Relaxed structures from a DFT study of NH2 adsorbed on Ru(0001) precovered with 1.3 chd per nm²

They can include metastable forms and reference structures, such as a clean host or a free molecule. Learned potentials proposed many of the starting structures, and made any amorphous part.

A slab (C12H18NRu100), relaxed in rev-vdW-DF2 with the first 50 atoms held:
131
Lattice="13.5531 0 0 -6.7765 11.7373 0 0 0 22.5" pbc="T T F"
Ru 0 1.565 6
Ru 2.711 1.565 6
Ru 5.421 1.565 6
Ru 8.132 1.565 6
Ru 10.842 1.565 6
Ru -1.355 3.912 6
Ru 1.355 3.912 6
Ru 4.066 3.912 6
Ru 6.777 3.912 6
Ru 9.487 3.912 6
Ru -2.711 6.26 6
Ru 0 6.26 6
Ru 2.711 6.26 6
Ru 5.421 6.26 6
Ru 8.132 6.26 6
Ru -4.066 8.607 6
Ru -1.355 8.607 6
Ru 1.355 8.607 6
Ru 4.066 8.607 6
Ru 6.776 8.607 6
Ru -5.421 10.955 6
Ru -2.711 10.955 6
Ru 0 10.955 6
Ru 2.711 10.955 6
Ru 5.421 10.955 6
Ru 1.355 0.782 8.138
Ru 4.066 0.782 8.138
Ru 6.777 0.782 8.138
Ru 9.487 0.782 8.138
Ru 12.198 0.782 8.138
Ru 0 3.13 8.138
Ru 2.711 3.13 8.138
Ru 5.421 3.13 8.138
Ru 8.132 3.13 8.138
Ru 10.843 3.13 8.138
Ru -1.355 5.477 8.138
Ru 1.355 5.477 8.138
Ru 4.066 5.477 8.138
Ru 6.777 5.477 8.138
Ru 9.487 5.477 8.138
Ru -2.711 7.825 8.138
Ru 0 7.825 8.138
Ru 2.711 7.825 8.138
Ru 5.421 7.825 8.138
Ru 8.132 7.825 8.138
Ru -4.066 10.172 8.138
Ru -1.355 10.172 8.138
Ru 1.355 10.172 8.138
Ru 4.066 10.172 8.138
Ru 6.777 10.172 8.138
Ru 0.002 1.568 10.264
Ru 2.711 1.567 10.267
Ru 5.422 1.565 10.281
Ru 8.138 1.557 10.278
Ru 10.84 1.568 10.283
Ru -1.363 3.916 10.266
Ru 1.357 3.912 10.264
Ru 4.065 3.915 10.272
Ru 6.773 3.919 10.267
Ru 9.485 3.912 10.253
Ru -2.711 6.25 10.273
Ru 0.003 6.26 10.261
Ru 2.713 6.261 10.278
Ru 5.415 6.26 10.278
Ru 8.129 6.258 10.291
Ru -4.069 8.606 10.257
Ru -1.367 8.617 10.282
Ru 1.363 8.618 10.277
Ru 4.063 8.612 10.262
Ru 6.774 8.607 10.274
Ru -0.001 10.947 10.277
Ru 5.422 10.946 10.282
Ru -5.424 10.959 10.264
Ru -2.72 10.952 10.272
Ru 2.715 10.952 10.275
Ru 4.093 0.828 12.326
Ru 6.787 0.841 12.32
Ru 9.483 0.784 12.337
Ru 12.192 0.777 12.334
Ru 0.035 3.118 12.316
Ru 2.72 3.148 12.334
Ru 5.426 3.135 12.34
Ru 8.107 3.113 12.33
Ru 1.383 5.48 12.329
Ru 4.058 5.476 12.346
Ru 6.733 5.491 12.332
Ru -2.695 7.82 12.344
Ru 0.016 7.774 12.3
Ru 2.719 7.813 12.341
Ru 5.392 7.8 12.33
Ru 8.094 7.808 12.32
Ru 4.019 10.16 12.33
Ru 1.422 0.801 12.377
Ru 10.832 3.156 12.388
Ru -1.315 5.447 12.368
Ru 9.465 5.508 12.396
Ru -4.067 10.193 12.361
Ru -1.303 10.174 12.401
Ru 1.325 10.171 12.416
Ru 6.739 10.162 12.393
N 0.001 10.128 14.068
H -2.765 7.633 14.335
C 1.987 0.342 14.447
H 12.48 0.605 14.356
C -4.506 10.615 14.443
C 11.08 3.868 14.46
C 9.741 4.413 14.501
C -1.38 4.878 14.47
C 7.87 9.771 14.477
C 9.491 5.828 14.562
C 6.542 10.301 14.575
H 2.895 0.919 14.704
H 8.913 3.732 14.743
H -0.41 4.42 14.731
H 8.008 8.699 14.691
H 0.024 9.293 14.662
H 0.011 10.953 14.675
H 8.474 6.091 14.874
H 5.774 9.579 14.87
H 11.235 2.906 14.971
H -3.619 10.244 14.977
C -2.981 6.771 15.057
C 6.321 11.714 15.08
C 0.842 0.723 15.392
H 0.673 1.812 15.384
C -1.668 6.065 15.389
H -0.827 6.778 15.372
H -3.355 7.327 15.937
H 5.662 11.686 15.968
H 1.152 0.451 16.422
H -1.744 5.68 16.428

A slab (C12H18NRu100), relaxed in rev-vdW-DF2 with the first 50 atoms held:
131
Lattice="13.5531 0 0 -6.7765 11.7373 0 0 0 22.5" pbc="T T F"
Ru 0 1.565 6
Ru 2.711 1.565 6
Ru 5.421 1.565 6
Ru 8.132 1.565 6
Ru 10.842 1.565 6
Ru -1.355 3.912 6
Ru 1.355 3.912 6
Ru 4.066 3.912 6
Ru 6.777 3.912 6
Ru 9.487 3.912 6
Ru -2.711 6.26 6
Ru 0 6.26 6
Ru 2.711 6.26 6
Ru 5.421 6.26 6
Ru 8.132 6.26 6
Ru -4.066 8.607 6
Ru -1.355 8.607 6
Ru 1.355 8.607 6
Ru 4.066 8.607 6
Ru 6.776 8.607 6
Ru -5.421 10.955 6
Ru -2.711 10.955 6
Ru 0 10.955 6
Ru 2.711 10.955 6
Ru 5.421 10.955 6
Ru 1.355 0.782 8.138
Ru 4.066 0.782 8.138
Ru 6.777 0.782 8.138
Ru 9.487 0.782 8.138
Ru 12.198 0.782 8.138
Ru 0 3.13 8.138
Ru 2.711 3.13 8.138
Ru 5.421 3.13 8.138
Ru 8.132 3.13 8.138
Ru 10.843 3.13 8.138
Ru -1.355 5.477 8.138
Ru 1.355 5.477 8.138
Ru 4.066 5.477 8.138
Ru 6.777 5.477 8.138
Ru 9.487 5.477 8.138
Ru -2.711 7.825 8.138
Ru 0 7.825 8.138
Ru 2.711 7.825 8.138
Ru 5.421 7.825 8.138
Ru 8.132 7.825 8.138
Ru -4.066 10.172 8.138
Ru -1.355 10.172 8.138
Ru 1.355 10.172 8.138
Ru 4.066 10.172 8.138
Ru 6.777 10.172 8.138
Ru 0.017 1.56 10.278
Ru 2.707 1.562 10.275
Ru 5.419 1.566 10.269
Ru 8.139 1.565 10.278
Ru 10.833 1.568 10.278
Ru -1.355 3.907 10.26
Ru 1.355 3.912 10.257
Ru 4.066 3.917 10.274
Ru 6.783 3.925 10.257
Ru 9.499 3.923 10.26
Ru -2.709 6.25 10.286
Ru -0.008 6.251 10.283
Ru 2.709 6.259 10.278
Ru 5.416 6.26 10.276
Ru 8.133 6.261 10.281
Ru -4.073 8.618 10.272
Ru -1.356 8.616 10.28
Ru 1.359 8.614 10.282
Ru 4.067 8.613 10.264
Ru 6.773 8.615 10.287
Ru -5.419 10.945 10.264
Ru 0.002 10.948 10.27
Ru -2.716 10.954 10.267
Ru 2.718 10.951 10.27
Ru 5.419 10.952 10.254
Ru 4.115 0.826 12.313
Ru 6.781 0.846 12.314
Ru 9.469 0.803 12.329
Ru 12.172 0.786 12.322
Ru 0.048 3.128 12.313
Ru 2.737 3.144 12.332
Ru 5.433 3.139 12.335
Ru 8.117 3.121 12.322
Ru 10.843 3.112 12.346
Ru 1.381 5.47 12.335
Ru 4.059 5.48 12.343
Ru 6.736 5.475 12.33
Ru 0.03 7.781 12.307
Ru 2.721 7.809 12.34
Ru 5.403 7.799 12.332
Ru 8.093 7.803 12.317
Ru -2.704 7.856 12.335
Ru -4.02 10.188 12.343
Ru 4.03 10.152 12.323
Ru 1.405 0.796 12.44
Ru -1.325 5.455 12.431
Ru -1.301 10.19 12.404
Ru 1.336 10.177 12.409
Ru 9.458 5.54 12.466
Ru 6.743 10.145 12.46
N 0.017 10.151 14.062
H 11.909 0.888 14.209
H -2.68 8.15 14.215
C -2.472 4.49 14.367
C -5.015 11.232 14.353
H 11.242 3.395 14.502
C 9.719 4.966 14.538
C 7.495 10.217 14.507
H -3.966 10.902 14.514
C 1.453 0.882 14.612
C -1.355 5.374 14.604
C 9.473 6.377 14.559
C 6.123 10.61 14.572
H 0.052 9.323 14.665
H 0.029 10.983 14.661
H 2.299 1.513 14.908
H 8.954 4.255 14.861
H -0.419 4.885 14.898
H 8.474 6.676 14.894
H 7.793 9.225 14.86
H 5.42 9.849 14.922
C 12.546 0.296 14.961
C -2.958 7.32 14.962
H -0.077 2.222 15.335
C 0.185 1.151 15.393
C -1.679 6.614 15.412
H -0.827 7.315 15.39
H 11.796 0.253 15.774
H -3.332 7.975 15.772
H 0.394 0.937 16.462
H -1.81 6.308 16.47

A slab (C12H18NRu100), relaxed in rev-vdW-DF2 with the first 50 atoms held:
131
Lattice="13.5531 0 0 -6.7765 11.7373 0 0 0 22.5" pbc="T T F"
Ru 0 1.565 6
Ru 2.711 1.565 6
Ru 5.421 1.565 6
Ru 8.132 1.565 6
Ru 10.842 1.565 6
Ru -1.355 3.912 6
Ru 1.355 3.912 6
Ru 4.066 3.912 6
Ru 6.777 3.912 6
Ru 9.487 3.912 6
Ru -2.711 6.26 6
Ru 0 6.26 6
Ru 2.711 6.26 6
Ru 5.421 6.26 6
Ru 8.132 6.26 6
Ru -4.066 8.607 6
Ru -1.355 8.607 6
Ru 1.355 8.607 6
Ru 4.066 8.607 6
Ru 6.776 8.607 6
Ru -5.421 10.955 6
Ru -2.711 10.955 6
Ru 0 10.955 6
Ru 2.711 10.955 6
Ru 5.421 10.955 6
Ru 1.355 0.782 8.138
Ru 4.066 0.782 8.138
Ru 6.777 0.782 8.138
Ru 9.487 0.782 8.138
Ru 12.198 0.782 8.138
Ru 0 3.13 8.138
Ru 2.711 3.13 8.138
Ru 5.421 3.13 8.138
Ru 8.132 3.13 8.138
Ru 10.843 3.13 8.138
Ru -1.355 5.477 8.138
Ru 1.355 5.477 8.138
Ru 4.066 5.477 8.138
Ru 6.777 5.477 8.138
Ru 9.487 5.477 8.138
Ru -2.711 7.825 8.138
Ru 0 7.825 8.138
Ru 2.711 7.825 8.138
Ru 5.421 7.825 8.138
Ru 8.132 7.825 8.138
Ru -4.066 10.172 8.138
Ru -1.355 10.172 8.138
Ru 1.355 10.172 8.138
Ru 4.066 10.172 8.138
Ru 6.777 10.172 8.138
Ru 0.005 1.562 10.28
Ru 2.719 1.565 10.266
Ru 5.416 1.562 10.281
Ru 8.134 1.556 10.279
Ru 10.839 1.565 10.286
Ru -1.365 3.917 10.27
Ru 1.361 3.911 10.26
Ru 4.06 3.914 10.276
Ru 6.773 3.918 10.267
Ru 9.482 3.909 10.252
Ru -2.714 6.249 10.272
Ru 0.001 6.26 10.258
Ru 2.713 6.261 10.278
Ru 5.416 6.256 10.274
Ru 8.13 6.253 10.291
Ru -4.071 8.615 10.271
Ru -1.367 8.616 10.283
Ru 1.363 8.617 10.278
Ru 4.061 8.614 10.267
Ru 6.768 8.613 10.275
Ru 0 10.945 10.276
Ru 5.416 10.948 10.267
Ru -5.426 10.954 10.261
Ru -2.71 10.956 10.261
Ru 2.715 10.951 10.273
Ru 4.094 0.818 12.332
Ru 6.774 0.839 12.319
Ru 9.477 0.778 12.341
Ru 12.19 0.765 12.335
Ru 0.022 3.138 12.308
Ru 5.42 3.132 12.342
Ru 8.106 3.109 12.33
Ru 2.731 3.155 12.333
Ru 1.382 5.481 12.326
Ru 4.058 5.475 12.346
Ru 6.732 5.481 12.33
Ru -2.695 7.814 12.342
Ru 0.016 7.771 12.3
Ru 2.721 7.812 12.344
Ru 5.394 7.813 12.332
Ru 8.085 7.801 12.317
Ru 4.043 10.155 12.338
Ru 1.353 0.809 12.393
Ru 10.83 3.15 12.38
Ru -1.319 5.45 12.368
Ru 9.467 5.498 12.4
Ru 6.785 10.114 12.376
Ru -4.083 10.166 12.358
Ru -1.3 10.17 12.403
Ru 1.327 10.171 12.412
N 0.007 10.123 14.069
H -2.733 7.603 14.339
H 12.501 0.6 14.369
C 7.478 9.822 14.44
C -4.663 10.306 14.442
C 2.263 0.008 14.476
C 11.082 3.84 14.457
C 9.747 4.395 14.503
C -1.371 4.844 14.462
C 1.139 0.894 14.571
C 9.508 5.812 14.567
H 3.261 0.418 14.695
H 8.916 3.72 14.746
H -0.402 4.379 14.719
H 7.429 8.745 14.693
H 0.03 9.288 14.663
H 0.018 10.948 14.676
H 1.388 1.917 14.878
H 8.494 6.085 14.881
H 11.232 2.879 14.971
H -3.899 9.728 14.982
C -0.195 0.38 15.085
C -2.955 6.745 15.062
C -1.646 6.029 15.39
H -0.801 6.736 15.374
H 5.551 10.227 15.386
C 6.58 10.619 15.392
H -3.324 7.301 15.944
H -0.489 0.959 15.981
H -1.724 5.639 16.427
H 6.975 10.482 16.421

A slab (C12H18NRu100), relaxed in rev-vdW-DF2 with the first 50 atoms held:
131
Lattice="13.5531 0 0 -6.7765 11.7373 0 0 0 22.5" pbc="T T F"
Ru 0 1.565 6
Ru 2.711 1.565 6
Ru 5.421 1.565 6
Ru 8.132 1.565 6
Ru 10.842 1.565 6
Ru -1.355 3.912 6
Ru 1.355 3.912 6
Ru 4.066 3.912 6
Ru 6.777 3.912 6
Ru 9.487 3.912 6
Ru -2.711 6.26 6
Ru 0 6.26 6
Ru 2.711 6.26 6
Ru 5.421 6.26 6
Ru 8.132 6.26 6
Ru -4.066 8.607 6
Ru -1.355 8.607 6
Ru 1.355 8.607 6
Ru 4.066 8.607 6
Ru 6.776 8.607 6
Ru -5.421 10.955 6
Ru -2.711 10.955 6
Ru 0 10.955 6
Ru 2.711 10.955 6
Ru 5.421 10.955 6
Ru 1.355 0.782 8.138
Ru 4.066 0.782 8.138
Ru 6.777 0.782 8.138
Ru 9.487 0.782 8.138
Ru 12.198 0.782 8.138
Ru 0 3.13 8.138
Ru 2.711 3.13 8.138
Ru 5.421 3.13 8.138
Ru 8.132 3.13 8.138
Ru 10.843 3.13 8.138
Ru -1.355 5.477 8.138
Ru 1.355 5.477 8.138
Ru 4.066 5.477 8.138
Ru 6.777 5.477 8.138
Ru 9.487 5.477 8.138
Ru -2.711 7.825 8.138
Ru 0 7.825 8.138
Ru 2.711 7.825 8.138
Ru 5.421 7.825 8.138
Ru 8.132 7.825 8.138
Ru -4.066 10.172 8.138
Ru -1.355 10.172 8.138
Ru 1.355 10.172 8.138
Ru 4.066 10.172 8.138
Ru 6.777 10.172 8.138
Ru 5.419 10.955 10.248
Ru 0.017 1.557 10.28
Ru 2.706 1.56 10.279
Ru 5.416 1.564 10.265
Ru 8.133 1.562 10.277
Ru 10.841 1.564 10.282
Ru -1.357 3.91 10.259
Ru 1.353 3.916 10.259
Ru 4.067 3.916 10.275
Ru 6.777 3.916 10.256
Ru 9.498 3.917 10.26
Ru -2.708 6.255 10.283
Ru -0.008 6.256 10.281
Ru 2.712 6.254 10.276
Ru 5.413 6.263 10.274
Ru 8.136 6.269 10.277
Ru -4.073 8.617 10.276
Ru -1.349 8.608 10.279
Ru 1.35 8.596 10.278
Ru 4.067 8.611 10.268
Ru 6.774 8.617 10.287
Ru -5.418 10.945 10.263
Ru -2.71 10.959 10.268
Ru -0.007 10.965 10.274
Ru 2.719 10.961 10.277
Ru 4.135 0.81 12.322
Ru 12.17 0.787 12.325
Ru 0.045 3.129 12.312
Ru 5.424 3.147 12.329
Ru 10.859 3.14 12.341
Ru 2.731 3.151 12.331
Ru 8.105 3.182 12.3
Ru 1.381 5.471 12.333
Ru 4.073 5.469 12.346
Ru 6.742 5.476 12.327
Ru 0.027 7.838 12.337
Ru 2.715 7.816 12.336
Ru 5.401 7.801 12.33
Ru 8.089 7.807 12.317
Ru -2.688 7.866 12.335
Ru 1.36 10.115 12.306
Ru 4.05 10.142 12.325
Ru -4.017 10.195 12.349
Ru -1.346 10.189 12.333
Ru 1.403 0.797 12.435
Ru 6.811 0.777 12.412
Ru 9.438 0.785 12.389
Ru -1.327 5.457 12.427
Ru 9.457 5.54 12.468
Ru 6.741 10.15 12.463
N 8.136 0.748 14.061
H 11.89 0.904 14.206
H -2.675 8.167 14.213
C -2.438 4.498 14.373
C -5.039 11.226 14.353
H 11.283 3.406 14.51
C 9.751 4.971 14.542
C 7.467 10.217 14.512
H -3.991 10.889 14.511
C 1.44 0.879 14.61
C -1.325 5.391 14.601
C 9.497 6.38 14.562
C 6.096 10.62 14.568
H 8.098 1.572 14.669
H 1.347 11.65 14.655
H 2.291 1.502 14.908
H 8.989 4.263 14.877
H -0.385 4.907 14.891
H 8.498 6.673 14.902
H 7.759 9.227 14.873
H 5.388 9.863 14.919
C 12.527 0.308 14.957
C -2.939 7.329 14.958
H -0.083 2.23 15.326
H -0.803 7.355 15.336
C 0.172 1.158 15.387
C -1.643 6.642 15.392
H 11.78 0.27 15.772
H -3.31 7.979 15.773
H 0.378 0.945 16.457
H -1.747 6.352 16.459
